Relaxed structures from a DFT study of these cases:
- interstitial C in TaN (P-6m2)
- a neutral N vacancy in TaN (P-6m2)
- C trapped at a vacancy of N in TaN (P-6m2)
- a neutral Ta vacancy in TaN (P-6m2)
- C trapped at a vacancy of Ta in TaN (P-6m2)
- C migration by the interstitial mechanism in TaN (P-6m2); at rest C takes a site of N and pushes that atom out

They can include metastable forms, forms that only their symmetry keeps from distorting, and reference structures, such as a clean host or a free molecule. Many lattices were held, and may come from another functional. Learned potentials proposed many of the starting structures, and made any amorphous part.

A supercell (1 C, 64 N and 64 Ta atoms), relaxed in r2SCAN:
129
Lattice="0 0 -11.5559 5.8809 -10.1861 0 -5.8809 -10.1861 0" pbc="T T T"
N -0.001 -18.678 -10.786
N -1.484 -16.148 -10.114
N 1.483 -16.149 -10.114
N -2.942 -13.584 -10.112
N 0 -13.582 -10.111
N 2.941 -13.584 -10.112
N -4.434 -11.041 -10.113
N -1.47 -11.037 -10.112
N 1.469 -11.036 -10.112
N 4.433 -11.041 -10.114
N -2.951 -8.469 -10.114
N 0 -8.488 -10.112
N 2.951 -8.468 -10.114
N -1.464 -5.94 -10.112
N 1.463 -5.94 -10.112
N -0.001 -3.406 -10.112
C 0 -18.682 -9.502
Ta -0.001 -15.281 -8.666
Ta -1.47 -12.733 -8.668
Ta 1.469 -12.733 -8.668
Ta -2.943 -10.187 -8.666
Ta 0 -10.187 -8.668
Ta 2.943 -10.187 -8.666
Ta -1.458 -7.641 -8.668
Ta 1.457 -7.641 -8.668
Ta -2.934 -5.082 -8.668
Ta -0.001 -5.094 -8.666
Ta 2.933 -5.082 -8.668
Ta -1.478 -2.56 -8.668
Ta 1.477 -2.56 -8.668
Ta -4.342 -7.599 -8.57
Ta 4.342 -7.6 -8.571
Ta -0.001 -0.084 -8.569
N -1.476 -16.105 -7.192
N 1.475 -16.105 -7.191
N -2.94 -13.582 -7.219
N -0.001 -13.58 -7.228
N 2.939 -13.582 -7.219
N -4.392 -11.053 -7.192
N 4.39 -11.054 -7.191
N -1.468 -11.037 -7.227
N 1.467 -11.037 -7.228
N -2.918 -8.497 -7.192
N -0.001 -8.491 -7.22
N 2.917 -8.497 -7.192
N -1.467 -5.941 -7.219
N 1.466 -5.941 -7.22
N -0.001 -3.402 -7.219
N 0 -18.675 -7.12
Ta -0.001 -15.27 -5.774
Ta -1.47 -12.732 -5.779
Ta 1.469 -12.732 -5.779
Ta -2.933 -10.191 -5.774
Ta -0.001 -10.188 -5.779
Ta 2.932 -10.191 -5.774
Ta -4.407 -7.638 -5.754
Ta -1.465 -7.64 -5.775
Ta 1.464 -7.64 -5.775
Ta 4.406 -7.638 -5.754
Ta -2.938 -5.089 -5.775
Ta 0 -5.094 -5.778
Ta 2.937 -5.089 -5.775
Ta -1.473 -2.552 -5.775
Ta 1.472 -2.552 -5.775
Ta -0.001 -0.005 -5.754
N -0.001 -18.675 -4.336
N -1.474 -16.117 -4.335
N 1.473 -16.117 -4.335
N -2.939 -13.581 -4.334
N -0.001 -13.579 -4.333
N 2.938 -13.581 -4.334
N -4.403 -11.044 -4.335
N -1.468 -11.037 -4.333
N 1.467 -11.037 -4.333
N 4.402 -11.044 -4.335
N -2.929 -8.492 -4.334
N -0.001 -8.492 -4.334
N 2.928 -8.492 -4.335
N -1.469 -5.942 -4.334
N 1.468 -5.942 -4.334
N -0.001 -3.399 -4.334
Ta -0.001 -15.272 -2.894
Ta -1.47 -12.732 -2.889
Ta 1.469 -12.732 -2.889
Ta -2.934 -10.19 -2.894
Ta -0.001 -10.187 -2.889
Ta 2.933 -10.19 -2.894
Ta -4.406 -7.637 -2.919
Ta -1.465 -7.639 -2.893
Ta 1.464 -7.639 -2.894
Ta 4.405 -7.637 -2.919
Ta -2.937 -5.089 -2.893
Ta -0.001 -5.093 -2.89
Ta 2.936 -5.089 -2.893
Ta -1.473 -2.553 -2.893
Ta 1.472 -2.553 -2.893
Ta -0.001 -0.006 -2.919
N -0.001 -18.675 -1.562
N -1.481 -16.112 -1.472
N 1.48 -16.112 -1.471
N -4.401 -11.054 -1.471
N 4.4 -11.053 -1.471
N -2.922 -8.49 -1.471
N 2.92 -8.49 -1.472
N -2.941 -13.582 -1.448
N 0 -13.581 -1.441
N 2.94 -13.582 -1.448
N -1.469 -11.037 -1.441
N 1.468 -11.037 -1.441
N -0.001 -8.49 -1.448
N -1.467 -5.941 -1.449
N 1.465 -5.94 -1.449
N -0.001 -3.402 -1.449
Ta -4.348 -7.604 -0.099
Ta 4.346 -7.603 -0.1
Ta -0.001 -0.075 -0.1
Ta -0.001 -15.279 -0.002
Ta -1.471 -12.733 0
Ta 1.47 -12.733 0
Ta -2.941 -10.188 -0.002
Ta 0 -10.187 0
Ta 2.94 -10.188 -0.003
Ta -1.459 -7.642 0
Ta 1.458 -7.641 0
Ta -2.936 -5.083 0
Ta -0.001 -5.094 -0.003
Ta 2.935 -5.083 0
Ta -1.477 -2.558 0
Ta 1.476 -2.558 0

A supercell (1 C, 64 N and 64 Ta atoms), relaxed in r2SCAN:
129
Lattice="0 0 -11.5559 5.8809 -10.1861 0 -5.8809 -10.1861 0" pbc="T T T"
Ta -4.404 -12.741 -11.55
Ta -2.942 -10.188 -11.554
N -0.01 -18.659 -10.76
N -1.475 -16.148 -10.112
N 1.474 -16.148 -10.112
N -2.936 -13.593 -10.112
N 0.001 -13.581 -10.112
N 2.938 -13.584 -10.112
C -4.435 -11.03 -10.112
N -1.456 -11.037 -10.113
N 1.468 -11.04 -10.113
N 4.416 -11.031 -10.113
N -2.945 -8.461 -10.113
N 0.001 -8.488 -10.112
N 2.952 -8.473 -10.112
N -1.467 -5.939 -10.112
N 1.464 -5.94 -10.112
N -0.006 -3.412 -10.112
N -0.009 -18.66 -9.465
Ta 0 -15.278 -8.665
Ta 2.943 -15.272 -8.668
Ta -4.404 -12.741 -8.674
Ta -1.47 -12.733 -8.668
Ta 1.47 -12.734 -8.668
Ta 4.403 -12.742 -8.669
Ta -2.942 -10.187 -8.671
Ta 0.001 -10.187 -8.668
Ta 2.937 -10.188 -8.665
Ta -1.459 -7.64 -8.668
Ta 1.46 -7.641 -8.668
Ta -0.002 -5.094 -8.666
Ta 2.937 -5.086 -8.669
Ta -4.348 -7.609 -8.565
Ta 4.348 -7.604 -8.56
Ta 0.006 -0.07 -8.578
N -1.479 -16.108 -7.194
N 1.48 -16.108 -7.196
N -2.935 -13.583 -7.215
N 0.001 -13.581 -7.226
N 2.939 -13.583 -7.22
N -4.399 -11.051 -7.189
N 4.395 -11.057 -7.194
N -1.465 -11.04 -7.221
N 1.468 -11.038 -7.225
N -2.92 -8.486 -7.191
N 0 -8.489 -7.219
N 2.918 -8.492 -7.194
N -1.467 -5.94 -7.219
N 1.466 -5.94 -7.219
N -0.005 -3.401 -7.215
N 0.004 -18.669 -7.12
Ta 0 -15.271 -5.774
Ta -1.469 -12.732 -5.78
Ta 1.469 -12.733 -5.779
Ta -2.934 -10.19 -5.775
Ta 0 -10.188 -5.779
Ta 2.934 -10.191 -5.775
Ta -4.405 -7.636 -5.752
Ta -1.465 -7.638 -5.775
Ta 1.464 -7.639 -5.775
Ta 4.406 -7.636 -5.751
Ta -2.937 -5.088 -5.775
Ta -0.001 -5.093 -5.779
Ta 2.937 -5.088 -5.775
Ta -1.473 -2.553 -5.776
Ta 1.472 -2.552 -5.776
Ta 0 -0.006 -5.754
N 0 -18.673 -4.334
N -1.474 -16.115 -4.335
N 1.474 -16.115 -4.334
N -2.939 -13.58 -4.334
N 0 -13.579 -4.335
N 2.938 -13.581 -4.334
N -4.404 -11.043 -4.334
N -1.467 -11.037 -4.335
N 1.468 -11.037 -4.335
N 4.402 -11.044 -4.334
N -2.928 -8.491 -4.334
N 0 -8.491 -4.335
N 2.928 -8.491 -4.335
N -1.469 -5.941 -4.334
N 1.468 -5.941 -4.334
N -0.001 -3.398 -4.334
Ta 0 -15.271 -2.894
Ta -1.469 -12.732 -2.889
Ta 1.469 -12.733 -2.89
Ta -2.934 -10.19 -2.894
Ta 0 -10.188 -2.89
Ta 2.934 -10.191 -2.894
Ta -4.405 -7.636 -2.917
Ta -1.465 -7.638 -2.894
Ta 1.464 -7.639 -2.894
Ta 4.406 -7.636 -2.918
Ta -2.937 -5.088 -2.893
Ta 0 -5.092 -2.89
Ta 2.937 -5.088 -2.894
Ta -1.473 -2.552 -2.893
Ta 1.472 -2.552 -2.892
Ta 0 -0.006 -2.915
N 0.004 -18.668 -1.549
N -1.479 -16.107 -1.475
N 1.48 -16.109 -1.473
N -2.935 -13.583 -1.454
N -4.399 -11.051 -1.479
N 4.396 -11.057 -1.474
N -2.92 -8.487 -1.478
N 0 -8.489 -1.45
N 2.918 -8.492 -1.475
N -1.467 -5.94 -1.45
N -0.005 -3.401 -1.454
N 0.001 -13.581 -1.442
N 2.939 -13.583 -1.449
N -1.465 -11.04 -1.448
N 1.469 -11.038 -1.444
N 1.466 -5.94 -1.45
Ta -4.347 -7.609 -0.104
Ta 4.347 -7.604 -0.109
Ta 0.006 -0.07 -0.091
Ta 0 -15.278 -0.003
Ta 2.943 -15.272 0
Ta -1.47 -12.733 0
Ta 1.47 -12.735 -0.001
Ta 4.403 -12.742 0
Ta 0.001 -10.187 -0.001
Ta 2.938 -10.188 -0.004
Ta -1.459 -7.64 0
Ta 1.459 -7.641 -0.001
Ta -0.002 -5.094 -0.003
Ta 2.937 -5.086 0

A supercell (1 C, 64 N and 64 Ta atoms), relaxed in r2SCAN:
129
Lattice="0 0 -11.5559 5.8809 -10.1861 0 -5.8809 -10.1861 0" pbc="T T T"
Ta -0.006 -15.295 -11.554
N 0.683 -18.913 -10.113
C -0.605 -18.74 -10.113
N -1.524 -16.104 -10.113
N 1.496 -16.146 -10.113
N -2.944 -13.581 -10.113
N 0.001 -13.596 -10.113
N 2.943 -13.585 -10.113
N -4.381 -11.104 -10.113
N -1.452 -11.051 -10.113
N 4.415 -11.077 -10.112
N 1.466 -11.044 -10.113
N -2.829 -8.494 -10.113
N -0.001 -8.49 -10.113
N 2.834 -8.477 -10.112
N -1.462 -5.938 -10.113
N 1.449 -5.932 -10.113
N -0.002 -3.4 -10.113
Ta -0.006 -15.296 -8.671
Ta -1.464 -12.74 -8.667
Ta 1.471 -12.741 -8.668
Ta -5.861 -10.215 -8.658
Ta -2.91 -10.207 -8.665
Ta 0.004 -10.196 -8.667
Ta 2.925 -10.191 -8.667
Ta -1.448 -7.641 -8.663
Ta 1.442 -7.635 -8.663
Ta -2.933 -5.089 -8.666
Ta -0.004 -5.089 -8.666
Ta 2.92 -5.076 -8.665
Ta -1.471 -2.551 -8.666
Ta 1.475 -2.558 -8.664
Ta -4.327 -7.626 -8.628
Ta 4.304 -7.587 -8.616
N 0.004 -18.675 -7.231
N -1.475 -16.106 -7.201
N 1.473 -16.122 -7.213
N -2.941 -13.58 -7.217
N 0.002 -13.588 -7.227
N 2.942 -13.582 -7.222
N -4.4 -11.043 -7.218
N -1.462 -11.042 -7.224
N 1.472 -11.04 -7.229
N 4.408 -11.034 -7.225
N -2.921 -8.494 -7.214
N 0 -8.493 -7.214
N 2.916 -8.5 -7.205
N -1.467 -5.941 -7.217
N 1.462 -5.938 -7.215
N -0.001 -3.395 -7.218
Ta 0.001 -15.278 -5.778
Ta -1.468 -12.735 -5.778
Ta 1.471 -12.736 -5.779
Ta -5.879 -10.184 -5.779
Ta -2.936 -10.19 -5.776
Ta 0.002 -10.189 -5.777
Ta 2.939 -10.19 -5.778
Ta -4.411 -7.641 -5.773
Ta -1.467 -7.641 -5.774
Ta 1.467 -7.64 -5.774
Ta 4.412 -7.64 -5.771
Ta -2.939 -5.093 -5.777
Ta -0.002 -5.091 -5.777
Ta 2.937 -5.091 -5.774
Ta -1.47 -2.546 -5.777
Ta 1.471 -2.546 -5.776
N 0.001 -18.68 -4.335
N -1.472 -16.127 -4.335
N 1.472 -16.128 -4.335
N -2.939 -13.581 -4.335
N 0.002 -13.584 -4.335
N 2.942 -13.582 -4.335
N -4.41 -11.035 -4.335
N -1.468 -11.038 -4.335
N 1.472 -11.038 -4.335
N 4.413 -11.035 -4.335
N -2.938 -8.492 -4.335
N 0.001 -8.493 -4.335
N 2.939 -8.492 -4.335
N -1.47 -5.942 -4.335
N 1.468 -5.941 -4.335
N -0.001 -3.394 -4.335
Ta 0.001 -15.278 -2.891
Ta -1.468 -12.735 -2.891
Ta 1.471 -12.735 -2.89
Ta -5.879 -10.184 -2.89
Ta -2.936 -10.19 -2.893
Ta 0.002 -10.189 -2.892
Ta 2.939 -10.19 -2.892
Ta -4.411 -7.641 -2.896
Ta -1.467 -7.641 -2.895
Ta 1.467 -7.64 -2.895
Ta 4.412 -7.64 -2.898
Ta -2.939 -5.093 -2.893
Ta -0.002 -5.091 -2.892
Ta 2.937 -5.091 -2.895
Ta -1.47 -2.546 -2.892
Ta 1.471 -2.546 -2.894
N -1.475 -16.106 -1.468
N 1.473 -16.122 -1.456
N -2.941 -13.58 -1.452
N -4.4 -11.043 -1.451
N -2.921 -8.494 -1.455
N 0 -8.493 -1.455
N 2.916 -8.5 -1.464
N -1.467 -5.941 -1.452
N 1.462 -5.938 -1.454
N -0.001 -3.395 -1.451
N 0.004 -18.675 -1.438
N 0.002 -13.588 -1.442
N 2.942 -13.582 -1.447
N -1.462 -11.042 -1.445
N 1.472 -11.039 -1.44
N 4.408 -11.034 -1.444
Ta 4.304 -7.586 -0.054
Ta -1.464 -12.74 -0.002
Ta 1.471 -12.74 -0.001
Ta -5.861 -10.215 -0.011
Ta -2.91 -10.207 -0.004
Ta 0.004 -10.196 -0.002
Ta 2.925 -10.191 -0.002
Ta -4.327 -7.626 -0.041
Ta -1.448 -7.641 -0.006
Ta 1.441 -7.635 -0.006
Ta -2.933 -5.089 -0.003
Ta -0.005 -5.089 -0.004
Ta 2.92 -5.076 -0.004
Ta -1.471 -2.551 -0.003
Ta 1.475 -2.558 -0.005

A supercell (1 C, 64 N and 64 Ta atoms), relaxed in r2SCAN:
129
Lattice="0 0 -11.5559 5.8809 -10.1861 0 -5.8809 -10.1861 0" pbc="T T T"
Ta -1.467 -17.827 -11.552
Ta -0.014 -15.259 -11.554
Ta 4.397 -12.753 -11.554
Ta 1.469 -12.731 -11.555
Ta 2.915 -10.186 -11.555
Ta -2.93 -5.074 -11.554
Ta 1.458 -17.696 -11.54
Ta 5.757 -10.239 -11.541
N -1.485 -16.113 -10.108
N 1.476 -16.073 -10.085
N -2.939 -13.589 -10.109
N 0.002 -13.58 -10.103
N 2.935 -13.58 -10.103
N -1.432 -11.06 -10.082
N 4.367 -11.071 -10.084
N 1.468 -11.037 -10.103
N 0.006 -8.486 -10.109
N 2.92 -8.484 -10.11
N -1.464 -5.936 -10.108
N 1.469 -5.942 -10.109
N -0.003 -3.405 -10.108
C -0.065 -18.635 -10.043
N -4.411 -11.146 -10.012
N -2.848 -8.433 -10.013
Ta -0.001 -15.274 -8.66
Ta 2.94 -15.272 -8.659
Ta -1.466 -12.736 -8.659
Ta 1.469 -12.732 -8.661
Ta 4.404 -12.738 -8.659
Ta -2.941 -10.189 -8.665
Ta 0.003 -10.19 -8.659
Ta 2.936 -10.188 -8.659
Ta -4.41 -7.64 -8.671
Ta 1.469 -7.641 -8.665
Ta 4.395 -7.633 -8.658
Ta 0 -5.095 -8.664
Ta 2.939 -5.094 -8.665
Ta 0 -0.003 -8.671
Ta -1.454 -7.633 -8.65
Ta 1.47 -2.567 -8.649
N -0.001 -18.675 -7.209
N -1.468 -16.118 -7.21
N 1.467 -16.121 -7.211
N -2.935 -13.585 -7.213
N 0.001 -13.579 -7.218
N 2.937 -13.58 -7.216
N -4.405 -11.038 -7.212
N -1.467 -11.037 -7.217
N 1.468 -11.037 -7.218
N 4.402 -11.038 -7.211
N -2.936 -8.493 -7.212
N 0.005 -8.493 -7.213
N 2.932 -8.496 -7.209
N -1.471 -5.937 -7.213
N 1.47 -5.943 -7.219
N -0.006 -3.4 -7.213
Ta 0 -15.278 -5.777
Ta 2.939 -15.279 -5.776
Ta -1.469 -12.734 -5.777
Ta 1.47 -12.733 -5.776
Ta -2.939 -10.188 -5.777
Ta 0.001 -10.188 -5.777
Ta 2.939 -10.188 -5.777
Ta -4.411 -7.64 -5.776
Ta -1.47 -7.64 -5.778
Ta 1.47 -7.642 -5.778
Ta 4.41 -7.64 -5.78
Ta -0.001 -5.094 -5.778
Ta 2.942 -5.094 -5.778
Ta -1.472 -2.547 -5.776
Ta 1.47 -2.549 -5.778
Ta -0.001 -0.001 -5.777
N -0.002 -18.673 -4.338
N -1.47 -16.121 -4.343
N 1.47 -16.126 -4.335
N -2.933 -13.586 -4.343
N 0.002 -13.58 -4.335
N 2.938 -13.581 -4.334
N -4.41 -11.039 -4.339
N -1.468 -11.037 -4.337
N 1.47 -11.037 -4.335
N 4.409 -11.036 -4.335
N -2.938 -8.488 -4.339
N 0.006 -8.493 -4.343
N 2.934 -8.493 -4.343
N -1.471 -5.935 -4.342
N 1.47 -5.943 -4.337
N -0.007 -3.4 -4.342
Ta -0.001 -15.274 -2.893
Ta 2.939 -15.275 -2.892
Ta -1.465 -12.737 -2.895
Ta 1.47 -12.733 -2.892
Ta 4.406 -12.736 -2.893
Ta -2.939 -10.189 -2.891
Ta 0.005 -10.19 -2.896
Ta 2.935 -10.189 -2.894
Ta -4.41 -7.641 -2.886
Ta -1.45 -7.631 -2.909
Ta 1.47 -7.64 -2.892
Ta 4.392 -7.63 -2.909
Ta 0 -5.095 -2.891
Ta 2.94 -5.095 -2.892
Ta 1.471 -2.571 -2.909
Ta 0 -0.002 -2.887
N -0.107 -18.613 -1.56
N -4.405 -11.164 -1.561
N -2.829 -8.431 -1.56
N -1.477 -16.115 -1.452
N 1.467 -16.089 -1.463
N 0.003 -13.58 -1.451
N -1.433 -11.058 -1.469
N 4.375 -11.054 -1.465
N 1.469 -11.037 -1.451
N 2.926 -8.489 -1.451
N -2.938 -13.592 -1.448
N 2.936 -13.58 -1.45
N 0.01 -8.486 -1.448
N -1.463 -5.935 -1.447
N 1.469 -5.942 -1.448
N -0.003 -3.406 -1.447
N -4.396 -9.353 -0.063
Ta -1.457 -12.755 0.001
Ta -4.411 -12.728 -0.001
Ta -2.814 -10.255 -0.001
Ta 0.023 -10.187 0.001
Ta -1.476 -7.642 -0.001
Ta 1.467 -7.638 0
Ta 0.002 -5.095 0
Ta 2.936 -5.093 0

A supercell (1 C, 63 N and 64 Ta atoms), relaxed in r2SCAN:
128
Lattice="0 0 -11.5559 5.8809 -10.1861 0 -5.8809 -10.1861 0" pbc="T T T"
N 0 -18.673 -10.11
N -1.469 -16.13 -10.11
N 1.469 -16.13 -10.11
N -2.937 -13.586 -10.105
N 0 -13.583 -10.11
N 2.937 -13.586 -10.105
N -4.413 -11.03 -10.105
N -1.47 -11.036 -10.11
N 1.47 -11.036 -10.11
N 4.412 -11.03 -10.105
N -2.942 -8.489 -10.11
N 0 -8.489 -10.11
N 2.941 -8.489 -10.11
N -1.476 -5.944 -10.106
N 1.476 -5.944 -10.106
N 0 -3.396 -10.101
Ta 0 -15.28 -8.667
Ta -1.47 -12.734 -8.667
Ta 1.471 -12.734 -8.667
Ta -2.941 -10.187 -8.667
Ta 0 -10.187 -8.667
Ta 2.941 -10.187 -8.667
Ta -4.411 -7.64 -8.667
Ta -1.471 -7.64 -8.667
Ta 1.471 -7.64 -8.667
Ta 4.411 -7.64 -8.666
Ta -2.941 -5.094 -8.667
Ta 0 -5.094 -8.667
Ta 2.941 -5.094 -8.667
Ta -1.47 -2.547 -8.667
Ta 1.47 -2.547 -8.667
Ta 0 0 -8.667
N 0 -18.674 -7.222
N -1.47 -16.129 -7.222
N 1.47 -16.129 -7.222
N -2.94 -13.582 -7.222
N 0 -13.583 -7.222
N 2.94 -13.582 -7.222
N -4.41 -11.035 -7.222
N -1.47 -11.035 -7.222
N 1.47 -11.035 -7.222
N 4.411 -11.035 -7.222
N -2.941 -8.489 -7.222
N 0 -8.489 -7.222
N 2.941 -8.489 -7.222
N -1.471 -5.943 -7.222
N 1.471 -5.943 -7.222
N 0 -3.396 -7.222
Ta 0 -15.28 -5.778
Ta -1.47 -12.734 -5.778
Ta 1.471 -12.734 -5.778
Ta -2.941 -10.187 -5.778
Ta 0 -10.187 -5.778
Ta 2.941 -10.187 -5.778
Ta -4.411 -7.64 -5.778
Ta -1.471 -7.64 -5.778
Ta 1.471 -7.64 -5.778
Ta 4.411 -7.64 -5.778
Ta -2.941 -5.094 -5.778
Ta 0 -5.093 -5.778
Ta 2.941 -5.094 -5.778
Ta -1.47 -2.547 -5.778
Ta 1.47 -2.547 -5.777
Ta 0 0 -5.778
N 0 -18.673 -4.335
N -1.469 -16.13 -4.335
N 1.469 -16.13 -4.335
N -2.937 -13.586 -4.339
N 0 -13.583 -4.335
N 2.937 -13.586 -4.339
N -4.412 -11.03 -4.339
N -1.47 -11.036 -4.335
N 1.47 -11.036 -4.335
N 4.413 -11.03 -4.339
N -2.941 -8.489 -4.335
N 0 -8.489 -4.335
N 2.942 -8.489 -4.335
N -1.476 -5.944 -4.339
N 1.476 -5.944 -4.339
N 0 -3.396 -4.343
Ta 0 -15.281 -2.889
Ta -1.469 -12.734 -2.889
Ta 1.469 -12.734 -2.889
Ta -2.94 -10.186 -2.889
Ta 0 -10.187 -2.889
Ta 2.941 -10.186 -2.889
Ta -4.411 -7.64 -2.889
Ta -1.471 -7.641 -2.889
Ta 1.471 -7.641 -2.889
Ta 4.412 -7.64 -2.889
Ta -2.941 -5.094 -2.889
Ta 0 -5.091 -2.884
Ta 2.941 -5.094 -2.889
Ta -1.468 -2.549 -2.883
Ta 1.468 -2.549 -2.883
Ta 0 -0.001 -2.889
N 0 -18.673 -1.445
N -1.468 -16.13 -1.445
N 1.468 -16.13 -1.445
N -2.928 -13.582 -1.444
N 0 -13.584 -1.445
N 2.928 -13.582 -1.445
N -4.404 -11.026 -1.444
N -1.47 -11.035 -1.444
N 1.469 -11.035 -1.445
N 4.404 -11.026 -1.445
N -2.942 -8.488 -1.445
N 0 -8.49 -1.445
N 2.942 -8.488 -1.445
N -1.476 -5.954 -1.445
N 1.476 -5.954 -1.444
C 0 -3.396 -1.444
Ta 0 -15.281 0
Ta -1.469 -12.734 0
Ta 1.469 -12.734 0
Ta -2.94 -10.186 0
Ta 0 -10.187 0.001
Ta 2.94 -10.186 0
Ta -4.412 -7.64 0
Ta -1.471 -7.641 0
Ta 1.471 -7.641 0
Ta 4.411 -7.64 0
Ta -2.941 -5.094 0
Ta 0 -5.092 -0.005
Ta 2.941 -5.094 0
Ta -1.468 -2.549 -0.006
Ta 1.468 -2.549 -0.005
Ta 0 -0.001 0

A supercell (1 C, 64 N and 63 Ta atoms), relaxed in r2SCAN:
128
Lattice="0 0 -11.5559 5.8809 -10.1861 0 -5.8809 -10.1861 0" pbc="T T T"
Ta 1.421 -17.826 -11.552
Ta -2.966 -10.228 -11.552
N 5.185 -10.583 -10.973
N -1.476 -16.13 -10.122
N 1.478 -16.12 -10.116
N -2.945 -13.585 -10.123
N -0.001 -13.581 -10.117
N 2.936 -13.595 -10.125
C 4.318 -11.086 -10.072
N -1.46 -11.031 -10.116
N 1.454 -11.031 -10.125
N -2.954 -8.495 -10.126
N 0 -8.487 -10.12
N 2.959 -8.494 -10.128
N -1.469 -5.942 -10.119
N 1.468 -5.942 -10.119
N 0.004 -3.376 -10.128
N 0.023 -18.519 -10.026
N -4.265 -11.093 -10.026
Ta -5.843 -10.164 -8.783
Ta -1.458 -17.813 -8.668
Ta 1.474 -17.801 -8.66
Ta -0.001 -15.269 -8.667
Ta -4.394 -12.727 -8.668
Ta -1.463 -12.737 -8.667
Ta 1.47 -12.732 -8.671
Ta -2.918 -10.195 -8.66
Ta 0 -10.182 -8.67
Ta 2.92 -10.178 -8.659
Ta -1.466 -7.637 -8.669
Ta 1.472 -7.636 -8.672
Ta -2.938 -5.093 -8.67
Ta 0.003 -5.092 -8.672
Ta 2.94 -5.093 -8.671
Ta -1.474 -2.565 -8.659
N 0.005 -18.681 -7.236
N -1.47 -16.126 -7.221
N 1.471 -16.123 -7.219
N -2.94 -13.582 -7.221
N 0 -13.581 -7.223
N 2.932 -13.583 -7.219
N -4.415 -11.026 -7.236
N -1.467 -11.036 -7.219
N 1.465 -11.041 -7.219
N 4.423 -11.027 -7.224
N -2.935 -8.485 -7.216
N 0.001 -8.486 -7.225
N 2.941 -8.483 -7.222
N -1.468 -5.941 -7.225
N 1.471 -5.941 -7.227
N 0.004 -3.397 -7.221
Ta -0.002 -15.28 -5.778
Ta 2.939 -15.279 -5.779
Ta -1.473 -12.732 -5.778
Ta 1.467 -12.734 -5.78
Ta -2.943 -10.184 -5.774
Ta -0.001 -10.187 -5.779
Ta 2.944 -10.186 -5.782
Ta -4.41 -7.642 -5.774
Ta -1.471 -7.639 -5.778
Ta 1.471 -7.639 -5.78
Ta 4.412 -7.642 -5.776
Ta 0 -5.091 -5.78
Ta 2.941 -5.092 -5.778
Ta -1.469 -2.543 -5.782
Ta 1.468 -2.543 -5.776
Ta 0 0 -5.773
N -0.002 -18.685 -4.32
N -1.471 -16.127 -4.336
N 1.467 -16.128 -4.335
N -2.94 -13.582 -4.336
N -0.005 -13.583 -4.336
N 2.933 -13.586 -4.343
N -4.421 -11.031 -4.32
N -1.472 -11.037 -4.335
N 1.462 -11.039 -4.343
N 4.414 -11.033 -4.335
N -2.941 -8.488 -4.334
N -0.002 -8.487 -4.334
N 2.94 -8.485 -4.341
N -1.47 -5.944 -4.334
N 1.47 -5.942 -4.334
N 0.002 -3.397 -4.341
Ta -1.459 -17.82 -2.887
Ta 1.458 -17.821 -2.885
Ta -0.004 -15.277 -2.889
Ta -4.401 -12.726 -2.887
Ta -1.471 -12.737 -2.889
Ta 1.457 -12.739 -2.893
Ta 4.391 -12.738 -2.909
Ta -2.944 -10.198 -2.885
Ta -0.007 -10.185 -2.891
Ta 2.925 -10.199 -2.909
Ta -1.474 -7.641 -2.888
Ta 1.47 -7.64 -2.89
Ta -2.944 -5.098 -2.89
Ta 0 -5.092 -2.889
Ta 2.938 -5.094 -2.887
Ta 5.87 -10.192 -2.779
N 4.279 -11.11 -1.585
N 0.001 -18.584 -1.488
N -4.332 -11.08 -1.488
N -1.475 -16.135 -1.432
N 1.471 -16.13 -1.435
N -2.949 -13.582 -1.432
N -0.007 -13.585 -1.439
N 2.927 -13.595 -1.444
N -1.473 -11.032 -1.435
N 1.451 -11.039 -1.445
N -2.964 -8.501 -1.427
N -0.003 -8.489 -1.442
N 2.961 -8.49 -1.442
N -1.472 -5.944 -1.442
N 1.469 -5.942 -1.441
N 0.008 -3.376 -1.442
Ta -1.429 -17.853 0
Ta -0.004 -15.285 0.001
Ta -4.414 -12.684 0
Ta -1.479 -12.733 0.001
Ta 1.461 -12.737 -0.003
Ta 4.385 -12.704 -0.022
Ta -0.008 -10.183 -0.002
Ta 2.949 -10.222 -0.022
Ta -1.487 -7.649 -0.002
Ta 1.482 -7.65 -0.005
Ta -2.942 -5.1 -0.002
Ta -0.003 -5.078 -0.005
Ta 2.938 -5.095 -0.001
